Relaxed structures: Fm-3m TiN(100) on Pnma CuSbS2(001)

10 cells of TiN(100) on 4 of CuSbS2(001), with [011] along [100]; the film is strained by +0.9% and +0.7% in the plane and −0.1% along its normal. The learned potential PET-MAD placed the film on the substrate, for up to three pairs of terminations. DFT then relaxed up to 6 Å on each side of the interface, with the rest of the substrate held and the rest of the film rigid, and the same atoms of each slab alone.

The strained slab of Fm-3m TiN(100) alone (60 N and 60 Ti atoms), relaxed in r2SCAN+rVV10:
120
Lattice="0 6.0424 0 -15.0753 0 0 0 0 24" pbc="T T F"
N -14.51 1.115 6.705
N -11.495 1.115 6.705
N -8.48 1.115 6.705
N -5.465 1.115 6.705
N -2.45 1.115 6.705
N -14.51 4.136 6.705
N -11.495 4.136 6.705
N -8.48 4.136 6.705
N -5.464 4.136 6.705
N -2.45 4.136 6.705
Ti -13.002 2.626 6.87
Ti -9.987 2.626 6.87
Ti -6.972 2.626 6.87
Ti -3.957 2.625 6.87
Ti -0.942 2.625 6.87
Ti -13.002 5.647 6.87
Ti -9.987 5.647 6.87
Ti -6.972 5.647 6.87
Ti -3.957 5.646 6.87
Ti -0.942 5.646 6.87
N -13.002 2.626 8.836
N -9.988 2.626 8.836
N -6.972 2.626 8.836
N -3.957 2.626 8.836
N -0.942 2.626 8.836
N -13.002 5.647 8.836
N -9.987 5.647 8.836
N -6.972 5.647 8.836
N -3.957 5.647 8.836
N -0.942 5.647 8.836
Ti -14.51 1.115 8.875
Ti -11.495 1.115 8.875
Ti -8.48 1.115 8.875
Ti -5.465 1.115 8.875
Ti -2.45 1.115 8.876
Ti -14.51 4.136 8.876
Ti -11.495 4.137 8.876
Ti -8.48 4.136 8.875
Ti -5.465 4.137 8.876
Ti -2.45 4.136 8.876
Ti -13.002 2.626 10.924
Ti -9.988 2.626 10.923
Ti -6.972 2.626 10.923
Ti -3.957 2.626 10.924
Ti -0.942 2.626 10.924
Ti -13.002 5.647 10.923
Ti -9.987 5.647 10.924
Ti -6.973 5.647 10.924
Ti -3.957 5.647 10.923
Ti -0.942 5.647 10.923
N -14.51 1.115 10.976
N -11.495 1.115 10.975
N -8.48 1.115 10.975
N -5.465 1.115 10.976
N -2.45 1.115 10.975
N -14.51 4.136 10.976
N -11.495 4.136 10.976
N -8.48 4.136 10.975
N -5.465 4.136 10.976
N -2.45 4.136 10.976
N -13.001 2.626 13.041
N -9.986 2.626 13.041
N -6.971 2.626 13.041
N -3.956 2.626 13.041
N -0.941 2.626 13.041
N -13.001 5.647 13.041
N -9.986 5.647 13.041
N -6.971 5.647 13.041
N -3.956 5.647 13.041
N -0.941 5.647 13.041
Ti -14.511 1.116 13.069
Ti -11.496 1.116 13.069
Ti -8.481 1.116 13.069
Ti -5.466 1.116 13.069
Ti -2.451 1.116 13.069
Ti -14.511 4.137 13.069
Ti -11.496 4.137 13.069
Ti -8.481 4.137 13.069
Ti -5.466 4.137 13.069
Ti -2.451 4.137 13.069
Ti -13.002 2.625 15.144
Ti -9.987 2.625 15.144
Ti -6.972 2.625 15.144
Ti -3.957 2.625 15.144
Ti -0.942 2.625 15.144
Ti -13.002 5.646 15.144
Ti -9.987 5.646 15.144
Ti -6.972 5.646 15.144
Ti -3.957 5.646 15.144
Ti -0.942 5.646 15.144
N -14.508 1.115 15.164
N -11.493 1.115 15.164
N -8.478 1.115 15.164
N -5.463 1.115 15.164
N -2.448 1.115 15.164
N -14.508 4.136 15.164
N -11.493 4.136 15.164
N -8.478 4.136 15.164
N -5.463 4.136 15.164
N -2.448 4.136 15.164
Ti -14.508 1.114 17.137
Ti -11.493 1.114 17.137
Ti -8.478 1.114 17.137
Ti -5.463 1.114 17.137
Ti -2.448 1.114 17.137
Ti -14.508 4.135 17.137
Ti -11.493 4.135 17.137
Ti -8.478 4.135 17.137
Ti -5.463 4.135 17.137
Ti -2.448 4.135 17.137
N -12.999 2.626 17.311
N -9.984 2.626 17.311
N -6.969 2.626 17.311
N -3.954 2.626 17.311
N -0.939 2.626 17.311
N -12.999 5.648 17.311
N -9.984 5.648 17.311
N -6.969 5.648 17.311
N -3.954 5.648 17.311
N -0.939 5.648 17.311

The interface (32 Cu, 60 N, 64 S, 32 Sb and 60 Ti atoms), relaxed in r2SCAN+rVV10:
248
Lattice="0 6.0424 0 -15.0753 0 0 0 0 53.76" pbc="T T F"
Sb -14.127 4.495 6.93
Sb -10.359 4.495 6.93
Sb -6.59 4.495 6.93
Sb -2.821 4.495 6.93
S -14.128 0.781 7.309
S -10.359 0.781 7.309
S -6.591 0.781 7.309
S -2.822 0.781 7.309
Cu -12.241 1.495 8.377
Cu -8.473 1.495 8.377
Cu -4.704 1.495 8.377
Cu -0.935 1.495 8.377
S -12.245 3.757 8.507
S -8.476 3.757 8.507
S -4.707 3.757 8.507
S -0.938 3.757 8.507
S -12.253 0.765 10.542
S -8.484 0.765 10.542
S -4.715 0.765 10.542
S -0.946 0.765 10.542
Cu -12.25 4.528 10.641
Cu -8.481 4.528 10.641
Cu -4.712 4.528 10.641
Cu -0.943 4.528 10.641
S -14.133 3.774 11.7
S -10.364 3.774 11.7
S -6.595 3.774 11.7
S -2.827 3.774 11.7
Sb -14.133 1.37 12.184
Sb -10.364 1.37 12.184
Sb -6.595 1.37 12.184
Sb -2.827 1.37 12.184
Sb -12.249 4.672 14.017
Sb -8.48 4.672 14.017
Sb -4.711 4.672 14.017
Sb -0.942 4.672 14.017
S -12.249 2.269 14.502
S -8.48 2.269 14.502
S -4.711 2.269 14.502
S -0.942 2.269 14.502
Cu -14.133 1.515 15.585
Cu -10.364 1.515 15.585
Cu -6.595 1.515 15.585
Cu -2.827 1.515 15.585
S -14.133 5.284 15.671
S -10.364 5.284 15.671
S -6.595 5.284 15.671
S -2.827 5.284 15.671
S -14.133 2.263 17.738
S -10.364 2.263 17.738
S -6.595 2.263 17.738
S -2.827 2.263 17.738
Cu -14.133 4.536 17.824
Cu -10.364 4.536 17.824
Cu -6.595 4.536 17.824
Cu -2.827 4.536 17.824
S -12.249 5.29 18.908
S -8.48 5.29 18.908
S -4.711 5.29 18.908
S -0.942 5.29 18.908
Sb -12.249 1.651 19.392
Sb -8.48 1.651 19.392
Sb -4.711 1.651 19.392
Sb -0.942 1.651 19.392
Sb -14.133 4.391 21.225
Sb -10.364 4.391 21.225
Sb -6.595 4.391 21.225
Sb -2.827 4.391 21.225
S -14.133 0.752 21.709
S -10.364 0.752 21.709
S -6.595 0.752 21.709
S -2.827 0.752 21.709
Cu -12.249 1.506 22.793
Cu -8.48 1.506 22.793
Cu -4.711 1.506 22.793
Cu -0.942 1.506 22.793
S -12.249 3.78 22.879
S -8.48 3.78 22.879
S -4.711 3.78 22.879
S -0.942 3.78 22.879
S -12.249 0.758 24.945
S -8.48 0.758 24.945
S -4.711 0.758 24.945
S -0.942 0.758 24.945
Cu -12.249 4.527 25.032
Cu -8.48 4.527 25.032
Cu -4.711 4.527 25.032
Cu -0.942 4.527 25.032
S -14.133 3.774 26.115
S -10.364 3.774 26.115
S -6.595 3.774 26.115
S -2.827 3.774 26.115
Sb -14.133 1.37 26.599
Sb -10.364 1.37 26.599
Sb -6.595 1.37 26.599
Sb -2.827 1.37 26.599
Sb -12.249 4.672 28.432
Sb -8.48 4.672 28.432
Sb -4.711 4.672 28.432
Sb -0.942 4.672 28.432
S -12.249 2.269 28.917
S -8.48 2.269 28.917
S -4.711 2.269 28.917
S -0.942 2.269 28.917
Cu -6.6 1.444 29.845
Cu -14.138 1.491 29.939
Cu -10.371 1.5 29.962
Cu -2.818 1.5 30.033
S -14.121 5.278 30.108
S -10.357 5.28 30.104
S -6.607 5.251 30.103
S -2.832 5.274 30.135
S -6.535 2.307 31.897
S -13.841 2.346 32.015
S -10.172 2.313 32.051
S -2.406 2.41 32.087
Cu -6.598 4.517 32.307
Cu -13.954 4.608 32.309
Cu -10.266 4.572 32.301
Cu -2.713 4.632 32.469
Sb -11.959 1.668 33.516
Sb -0.65 1.699 33.538
S -8.425 5.236 33.546
S -4.73 5.207 33.458
S -12.09 5.283 33.509
S -0.7 5.308 33.514
Sb -4.906 1.579 33.74
Sb -7.964 1.575 33.77
N -13.536 3.671 36.241
N -10.495 3.67 36.241
Ti -12.007 5.177 36.243
N -7.479 0.622 36.344
N -4.462 0.634 36.337
N -13.537 0.656 36.256
N -10.493 0.656 36.253
N -1.491 0.652 36.309
Ti -12.022 2.18 36.349
N -7.468 3.658 36.304
N -4.465 3.654 36.328
N -1.488 3.669 36.29
Ti -5.925 5.133 36.345
Ti -15.065 5.18 36.272
Ti -8.956 5.168 36.275
Ti -6.015 2.137 36.387
Ti -15.056 2.181 36.357
Ti -9.026 2.188 36.385
Ti -2.981 2.173 36.418
Ti -2.967 5.168 36.377
N -15.018 5.182 38.332
N -12.012 5.183 38.322
N -8.996 5.176 38.341
Ti -13.52 0.64 38.356
Ti -10.511 0.634 38.363
Ti -7.49 0.632 38.398
Ti -4.488 0.645 38.417
Ti -1.435 0.642 38.397
N -15.014 2.162 38.367
N -12.013 2.162 38.362
N -9.003 2.157 38.377
N -5.984 2.152 38.398
N -2.959 2.156 38.381
Ti -13.518 3.688 38.362
Ti -10.51 3.685 38.373
Ti -7.482 3.669 38.4
Ti -4.489 3.66 38.423
Ti -1.433 3.676 38.401
N -5.979 5.17 38.361
N -2.96 5.176 38.366
Ti -12.004 2.154 40.447
Ti -12.002 5.181 40.448
N -13.51 0.645 40.487
N -10.501 0.644 40.489
N -7.487 0.641 40.505
N -4.465 0.642 40.512
N -1.449 0.646 40.503
Ti -5.98 2.149 40.472
Ti -15.019 2.156 40.454
Ti -9 2.154 40.458
Ti -2.959 2.156 40.469
N -13.51 3.669 40.487
N -10.501 3.669 40.491
N -7.488 3.666 40.505
N -4.465 3.665 40.514
N -1.448 3.668 40.504
Ti -15.017 5.181 40.452
Ti -8.998 5.179 40.458
Ti -5.971 5.174 40.466
Ti -2.951 5.177 40.465
Ti -13.514 0.645 42.598
Ti -10.499 0.645 42.598
Ti -7.484 0.645 42.598
Ti -4.469 0.645 42.598
Ti -1.454 0.645 42.598
N -15.019 2.155 42.57
N -12.004 2.155 42.57
N -8.989 2.155 42.57
N -5.974 2.155 42.57
N -2.959 2.155 42.57
Ti -13.514 3.666 42.598
Ti -10.499 3.666 42.598
Ti -7.484 3.666 42.598
Ti -4.469 3.666 42.598
Ti -1.454 3.666 42.598
N -15.019 5.176 42.57
N -12.004 5.176 42.57
N -8.989 5.176 42.57
N -5.974 5.176 42.57
N -2.959 5.176 42.57
N -13.511 0.644 44.693
N -10.496 0.644 44.693
N -7.481 0.644 44.693
N -4.466 0.644 44.693
N -1.451 0.644 44.693
Ti -15.02 2.154 44.673
Ti -12.005 2.154 44.673
Ti -8.99 2.154 44.673
Ti -5.975 2.154 44.673
Ti -2.96 2.154 44.673
N -13.511 3.665 44.693
N -10.496 3.665 44.693
N -7.481 3.665 44.693
N -4.466 3.665 44.693
N -1.451 3.665 44.693
Ti -15.02 5.175 44.673
Ti -12.005 5.175 44.673
Ti -8.99 5.175 44.673
Ti -5.975 5.175 44.673
Ti -2.96 5.175 44.673
Ti -13.511 0.643 46.665
Ti -10.496 0.643 46.665
Ti -7.481 0.643 46.665
Ti -4.466 0.643 46.665
Ti -1.45 0.643 46.665
Ti -13.511 3.664 46.665
Ti -10.496 3.664 46.665
Ti -7.481 3.664 46.665
Ti -4.466 3.664 46.665
Ti -1.45 3.664 46.665
N -15.017 2.155 46.839
N -12.002 2.155 46.839
N -8.987 2.155 46.839
N -5.971 2.155 46.839
N -2.957 2.155 46.839
N -15.017 5.177 46.839
N -12.002 5.177 46.839
N -8.987 5.177 46.839
N -5.971 5.177 46.839
N -2.957 5.177 46.839
